Relaxed crystal structures

SrGa2Se2S2 (Cccm), relaxed in r2SCAN+rVV10:
{"group": "Cccm", "cell": {"a": 6.152, "b": 10.645, "c": 10.71}, "sites": [["Sr", "4a", 0, 0, 0.25], ["Ga", "8l", 0.006, 0.264, 0], ["Se", "8k", 0.25, 0.25, 0.3295], ["S", "8l", 0.2288, 0.0874, 0]]}

SrGa2Se2S2 (Fddd), relaxed in r2SCAN+rVV10:
{"group": "Fddd", "origin": 2, "cell": {"a": 12.432, "b": 20.946, "c": 21.292}, "sites": [["Sr", "8a", 0.125, 0.125, 0.125], ["Sr", "8b", 0.125, 0.125, 0.625], ["Sr", "16g", 0.125, 0.125, 0.3769], ["Ga", "32h", 0.1287, 0.9875, -0.0006], ["Ga", "32h", 0.4118, 0.0563, -0.0003], ["Se", "32h", 0.0014, -0.0005, 0.0849], ["Se", "32h", 0.4987, 0.0002, 0.0852], ["S", "32h", 0.2344, 0.0781, -0.0012], ["S", "32h", 0.245, 0.9048, -0.0011]]}

SrZnSnSe4 (Ama2), relaxed in r2SCAN+rVV10:
{"group": "Ama2", "cell": {"a": 10.878, "b": 10.972, "c": 6.577}, "sites": [["Sr", "4a", 0, 0, 0], ["Zn", "4b", 0.25, 0.1507, 0.4306], ["Sn", "4b", 0.25, 0.2792, 0.9975], ["Se", "4b", 0.25, 0.0857, 0.7785], ["Se", "4b", 0.25, 0.4489, 0.7452], ["Se", "8c", 0.0749, 0.2517, 0.2518]]}

SrZnSnSe4 (Fdd2), relaxed in r2SCAN+rVV10:
{"group": "Fdd2", "cell": {"a": 21.718, "b": 21.892, "c": 13.117}, "sites": [["Sr", "8a", 0, 0, 0.877], ["Sr", "8a", 0, 0, 0.375], ["Sr", "16b", 0.0004, 0.2524, 0.8756], ["Sn", "16b", 0.1152, 0.1242, 0.1249], ["Sn", "16b", 0.07, 0.1253, 0.5844], ["Zn", "16b", 0.1369, 0.1259, 0.8768], ["Zn", "16b", 0.1788, 0.1243, 0.4136], ["Se", "16b", 0.1261, 0.2126, -0.0003], ["Se", "16b", 0.1268, 0.0378, 0.9958], ["Se", "16b", 0.1256, 0.2127, 0.4956], ["Se", "16b", 0.1255, 0.0367, 0.4991], ["Se", "16b", 0.2114, 0.1236, 0.2378], ["Se", "16b", 0.0298, 0.1235, 0.254], ["Se", "16b", 0.0417, 0.1266, 0.7705], ["Se", "16b", 0.215, 0.1263, 0.7464]]}
